Relaxed structures: C2/m SrBi2O4(100) on Fm-3m MgO(100)

2 cells of SrBi2O4(100) on 6 of MgO(100), with [001] along [011]; the film is strained by +2.3% and −1.9% in the plane and +0.1% along its normal. The learned potential PET-MAD placed the film on the substrate, for up to three pairs of terminations. DFT then relaxed up to 6 Å on each side of the interface, with the rest of the substrate held and the rest of the film rigid, and the same atoms of each slab alone.

The strained slab of C2/m SrBi2O4(100) alone (16 Bi, 32 O and 8 Sr atoms), relaxed in r2SCAN+rVV10:
56
Lattice="5.9181 0 0 0 8.8772 0 0 0 30.24" pbc="T T F"
Bi 2.223 2.947 7.007
Bi 2.223 7.386 7.007
O 1.654 0.728 7.317
O 1.654 5.166 7.317
O 0.141 2.947 7.413
O 0.141 7.385 7.413
Bi 5.424 0.727 7.47
Bi 5.424 5.166 7.47
O 2.978 2.947 8.881
O 2.978 7.386 8.881
O 5.482 0.728 9.473
O 5.482 5.166 9.473
Sr 1.977 0.73 10.072
Sr 1.977 5.169 10.072
Sr 4.78 2.946 10.595
Sr 4.78 7.384 10.595
O 1.265 2.954 11.224
O 1.265 7.393 11.224
O 3.804 0.72 11.75
O 3.804 5.159 11.75
Bi 1.314 2.965 13.236
Bi 1.314 7.404 13.236
O 0.675 0.739 13.365
O 5.084 2.948 13.4
O 0.675 5.178 13.365
O 5.084 7.387 13.4
Bi 4.481 0.72 13.669
Bi 4.481 5.159 13.669
Bi 1.621 0.733 16.571
Bi 1.621 5.172 16.571
O 1.019 2.953 16.838
O 1.019 7.391 16.838
O 5.426 0.722 16.873
O 5.426 5.161 16.873
Bi 4.79 2.924 17
Bi 4.79 7.362 17
O 2.298 0.734 18.488
O 2.298 5.173 18.488
O 4.847 2.932 19.016
O 4.847 7.37 19.016
Sr 1.329 2.943 19.651
Sr 1.329 7.382 19.651
Sr 4.128 0.72 20.16
Sr 4.128 5.159 20.16
O 0.618 0.722 20.782
O 0.618 5.16 20.782
O 3.139 2.941 21.329
O 3.139 7.379 21.329
Bi 0.666 0.718 22.793
Bi 0.666 5.157 22.793
O 4.439 0.72 22.935
O 0.033 2.939 22.856
O 4.439 5.159 22.935
O 0.033 7.378 22.856
Bi 3.854 2.94 23.22
Bi 3.854 7.378 23.22
